Relaxed structures: Ir2HgO6

One point defect at a time was put into Ir2HgO6: O vacancy; Ir vacancy. The perfect cell has 27 atoms. Its lattice was held, and the atoms relaxed.

Ir2HgO6 (P-31m), spin-polarized, relaxed in r2SCAN (VASP):
{"group": "P-31m", "cell": {"a": 5.285, "c": 4.723}, "sites": [["Hg", "1a", 0, 0, 0], ["Ir", "2d", "1/3", "2/3", 0.5], ["O", "6k", 0, 0.3756, 0.2777]]}

Ir2HgO6 (P-31m), spin-polarized, relaxed in PBEsol (VASP) (doubtful):
{"group": "P-31m", "cell": {"a": 5.281, "c": 4.673}, "sites": [["Hg", "1a", 0, 0, 0], ["Ir", "2d", "1/3", "2/3", 0.5], ["O", "6k", 0, 0.3783, 0.2769]]}

A neutral O vacancy in Ir2HgO6 (P-31m), 27-atom cell, spin-polarized, relaxed in r2SCAN (VASP):
26
Lattice="5.2848 0 4.7226 -2.6424 4.5768 4.7226 -2.6424 -4.5768 4.7226" pbc="T T T"
O -1.69 -2.907 3.344
O -1.69 2.907 3.344
O 3.189 0 3.496
Hg -0.086 0 4.724
O 1.578 -2.921 6.013
O -3.299 0 5.986
O 1.933 0 6.001
O 1.578 2.921 6.013
O -0.997 -1.699 6.085
O -0.997 1.699 6.085
Ir 2.588 -1.543 7.036
Ir 2.588 1.543 7.036
Ir -0.032 -3.184 7.069
Ir -2.671 -1.534 7.059
Ir -2.671 1.534 7.059
Ir -0.032 3.184 7.069
O -1.716 -2.9 8.088
O 0.971 -1.755 8.103
O 3.258 0 8.066
O 0.971 1.755 8.103
O -1.716 2.9 8.088
O -2.061 0 8.178
Hg 0.008 0 9.343
Hg -4.301 0 9.961
O 1.65 -2.857 10.762
O 1.65 2.857 10.762

A neutral O vacancy in Ir2HgO6 (P-31m), 27-atom cell, spin-polarized, relaxed in PBEsol (VASP) (doubtful):
26
Lattice="5.2812 0 4.673 -2.6406 4.5736 4.673 -2.6406 -4.5736 4.673" pbc="T T T"
O -1.676 -2.874 3.323
O -1.676 2.874 3.323
O 3.202 0 3.475
Hg -0.096 0 4.688
O 1.586 -2.915 5.944
O -3.249 0 5.941
O 1.932 0 5.944
O 1.586 2.915 5.944
O -0.995 -1.733 6.009
O -0.995 1.733 6.009
Ir -0.035 -3.192 6.989
Ir -2.663 -1.54 6.987
Ir 2.584 -1.546 6.959
Ir -2.663 1.54 6.987
Ir 2.584 1.546 6.959
Ir -0.035 3.192 6.989
O -1.711 -2.911 8
O 0.964 -1.778 8.021
O 3.179 0 8.005
O 0.964 1.778 8.021
O -1.711 2.911 8
O -2.075 0 8.093
Hg 0.025 0 9.229
Hg -4.252 0 9.81
O 1.615 -2.835 10.651
O 1.615 2.835 10.651

A neutral Ir vacancy in Ir2HgO6 (P-31m), 27-atom cell, spin-polarized, relaxed in r2SCAN (VASP):
{"group": "R32", "cell": {"a": 9.154, "c": 14.168}, "sites": [["Hg", "9e", 0, 0.6746, 0.5], ["Ir", "6c", 0, 0, 0.3301], ["Ir", "9d", 0, 0.3144, 0], ["O", "18f", 0.0745, 0.2269, 0.0891], ["O", "18f", 0.0825, 0.211, 0.3994], ["O", "18f", 0.0928, 0.2161, 0.7393]]}

A neutral Ir vacancy in Ir2HgO6 (P-31m), 27-atom cell, spin-polarized, relaxed in PBEsol (VASP) (doubtful):
{"group": "R32", "cell": {"a": 9.147, "c": 14.019}, "sites": [["Hg", "9d", 0, 0.6749, 0], ["Ir", "6c", 0, 0, 0.1703], ["Ir", "9e", 0, 0.316, 0.5], ["O", "18f", 0.076, 0.2275, 0.5893], ["O", "18f", 0.0822, 0.2103, 0.8995], ["O", "18f", 0.0905, 0.215, 0.2405]]}
